Relaxed crystal structures

Li5Fe3O8 (F222), relaxed in r2SCAN+U:
{"group": "F222", "cell": {"a": 5.655, "b": 8.687, "c": 11.264}, "sites": [["Fe", "4a", 0, 0, 0], ["Fe", "8h", 0.25, 0.25, 0.1232], ["Li", "4b", 0, 0, 0.5], ["Li", "8g", 0, 0, 0.252], ["Li", "8h", 0.25, 0.25, 0.6331], ["O", "8f", 0, 0.2459, 0], ["O", "16k", 0.2331, 0.0172, 0.1159], ["O", "8j", 0.0172, 0.25, 0.25]]}

Li3Fe2O5 (P-1), relaxed in r2SCAN+U:
{"group": "P-1", "cell": {"a": 5.044, "b": 5.826, "c": 6.611, "alpha": 77.33, "beta": 73.76, "gamma": 72.28}, "sites": [["Fe", "2i", 0.0033, 0.2558, 0.0029], ["Fe", "2i", 0.7965, 0.9466, 0.3993], ["Li", "2i", 0.5811, 0.6415, 0.8142], ["Li", "2i", 0.7959, 0.4538, 0.404], ["Li", "2i", 0.5948, 0.1549, 0.8115], ["O", "2i", 0.0672, 0.1355, 0.3091], ["O", "2i", 0.7126, 0.5511, 0.0892], ["O", "2i", 0.496, 0.2184, 0.4946], ["O", "2i", 0.2857, 0.9515, 0.8995], ["O", "2i", 0.0636, 0.6779, 0.3042]]}

Li5Fe3O8 (C2), relaxed in r2SCAN+U:
{"group": "C2", "cell": {"a": 8.232, "b": 5.812, "c": 7.129, "beta": 125.32}, "sites": [["Li", "2a", 0, 0.4998, 0], ["Li", "4c", 0.1191, 0.7551, 0.7336], ["Li", "4c", 0.2447, 0.5126, 0.492], ["Fe", "2a", 0, 0, 0], ["Fe", "4c", 0.1211, 0.2652, 0.743], ["O", "2b", 0, 0.0375, 0.5], ["O", "2b", 0, 0.5057, 0.5], ["O", "4c", 0.0929, 0.2452, 0.2392], ["O", "4c", 0.147, 0.7574, 0.2417], ["O", "4c", 0.2497, 0.9825, 0.0112]]}

Li4Fe3O8 (C2), relaxed in r2SCAN+U:
{"group": "C2", "cell": {"a": 8.233, "b": 5.765, "c": 7.052, "beta": 125.85}, "sites": [["Li", "4c", 0.1207, 0.7551, 0.7336], ["Li", "4c", 0.2435, 0.5079, 0.4905], ["Fe", "2a", 0, 0.0024, 0], ["Fe", "4c", 0.125, 0.2583, 0.7494], ["O", "2b", 0, 0.0271, 0.5], ["O", "2b", 0, 0.4978, 0.5], ["O", "4c", 0.0984, 0.2302, 0.2313], ["O", "4c", 0.133, 0.7783, 0.2337], ["O", "4c", 0.2256, 0.9983, 0.0021]]}

Li3Fe2O5 (C2), relaxed in r2SCAN+U:
{"group": "C2", "cell": {"a": 5.097, "b": 14.475, "c": 5.038, "beta": 110}, "sites": [["Fe", "2a", 0, 0, 0], ["Fe", "2a", 0, 0.2112, 0], ["Fe", "2a", 0, 0.4101, 0], ["Fe", "2b", 0, 0.1057, 0.5], ["Li", "2a", 0, 0.6113, 0], ["Li", "2a", 0, 0.8036, 0], ["Li", "2b", 0, 0.3107, 0.5], ["Li", "2b", 0, 0.5008, 0.5], ["Li", "2b", 0, 0.7109, 0.5], ["Li", "2b", 0, 0.9041, 0.5], ["O", "4c", 0.2222, 0.1145, 0.2378], ["O", "4c", 0.2266, 0.3, 0.2256], ["O", "4c", 0.2589, 0.507, 0.2504], ["O", "4c", 0.2801, 0.7041, 0.2299], ["O", "4c", 0.258, 0.9119, 0.2324]]}
